Relaxed surfaces of ScZr2In (I4/mmm)

Miller indices refer to the conventional cell with roughly a = 4.3 Å, c = 9.3 Å. A slab's termination, or an adsorbate's site, needn't be the most stable one. Unless it was free, the lattice is the bulk crystal's, which may come from another functional.

A (001) slab (3 In, 3 Sc and 6 Zr atoms), relaxed in PBEsol with the first 4 atoms held:
12
Lattice="4.322 0 0 0 4.322 0 0 0 26.5729" pbc="T T F"
In 0 0 12.129
Sc 2.161 2.161 12.129
Zr 2.161 0 14.444
Zr 0 2.161 14.444
Sc 0 0 7.441
In 2.161 2.161 7.613
Zr 2.161 0 9.799
Zr 0 2.161 9.799
Sc 0 0 16.773
In 2.161 2.161 16.763
Zr 2.161 0 18.992
Zr 0 2.161 18.992

A (112) slab (6 In, 6 Sc and 12 Zr atoms), relaxed in PBEsol:
24
Lattice="5.5469 0 0 0 6.1122 0 0 0 27.7521" pbc="T T F"
Sc 5.476 0 7.39
In 0.006 3.056 7.467
Zr 2.721 1.465 7.627
Zr 2.721 4.647 7.627
Sc 3.816 3.056 10.018
In 3.844 0 10.06
Zr 1.055 1.515 10.058
Zr 1.055 4.597 10.058
Sc 2.161 0 12.616
Zr 4.949 1.528 12.603
In 2.173 3.056 12.596
Zr 4.949 4.585 12.603
Zr 3.273 1.529 15.149
Sc 0.514 3.056 15.136
Zr 3.273 4.584 15.149
In 0.502 0 15.156
Sc 4.406 0 17.735
Zr 1.62 1.541 17.695
In 4.378 3.056 17.692
Zr 1.62 4.571 17.695
Zr 5.501 1.591 20.125
Zr 5.501 4.522 20.125
In 2.669 0 20.285
Sc 2.746 3.056 20.363

A (100) slab (7 In, 7 Sc and 14 Zr atoms), relaxed in PBEsol:
28
Lattice="4.322 0 0 0 9.2583 0 0 0 27.9659" pbc="T T F"
Sc 0 0 7.473
In 0 4.629 7.529
Zr 2.161 2.417 7.606
Zr 2.161 6.841 7.606
In 2.161 0 9.598
Sc 2.161 4.629 9.638
Zr 0 2.265 9.659
Zr 0 6.993 9.659
Sc 0 0 11.837
Zr 2.161 2.285 11.815
In 0 4.629 11.825
Zr 2.161 6.973 11.815
In 2.161 0 13.983
Zr 0 2.316 13.983
Sc 2.161 4.629 13.983
Zr 0 6.942 13.983
Sc 0 0 16.129
In 0 4.629 16.141
Zr 2.161 2.285 16.151
Zr 2.161 6.973 16.151
Zr 0 2.265 18.307
Sc 2.161 4.629 18.328
Zr 0 6.993 18.307
In 2.161 0 18.368
Zr 2.161 2.417 20.36
In 0 4.629 20.437
Zr 2.161 6.841 20.36
Sc 0 0 20.493

A (116) slab (8 In, 8 Sc and 16 Zr atoms), relaxed in PBEsol with the first 12 atoms held:
32
Lattice="6.1122 0 0 0 10.2706 0 0 0 26.0194" pbc="T T F"
In 0 2.086 11.632
Sc 3.056 2.086 11.632
Zr 1.528 7.222 11.632
Zr 4.584 7.222 11.632
Zr 1.528 4.494 13.01
Zr 4.584 4.494 13.01
Sc 0 9.629 13.01
In 3.056 9.629 13.01
Zr 1.528 1.766 14.387
Zr 4.584 1.766 14.387
In 0 6.901 14.387
Sc 3.056 6.901 14.387
Sc 0 10.259 7.525
In 3.056 0.173 7.661
Sc 3.056 7.518 8.82
Zr 1.447 2.36 8.977
Zr 4.665 2.36 8.977
In 0 7.635 8.96
Sc 0 4.878 10.13
In 3.056 4.827 10.243
Zr 1.521 9.938 10.259
Zr 4.591 9.938 10.259
Sc 0 4.203 15.721
In 3.056 4.16 15.704
Zr 1.543 9.309 15.734
Zr 4.569 9.309 15.734
Zr 1.522 6.542 17.043
Zr 4.591 6.542 17.043
In 0 1.429 17.162
Sc 3.056 1.412 17.293
Zr 1.549 3.887 18.267
Zr 4.563 3.887 18.267
